Relaxed crystal structures

Ni7B3 (P63mc), relaxed in revTPSS:
{"group": "P6_3mc", "cell": {"a": 6.902, "c": 4.284}, "sites": [["Ni", "2b", "1/3", "2/3", 0], ["Ni", "6c", 0.1234, 0.8766, 0.1981], ["Ni", "6c", 0.4563, 0.5437, 0.4953], ["B", "6c", 0.1893, 0.8107, 0.771]]}
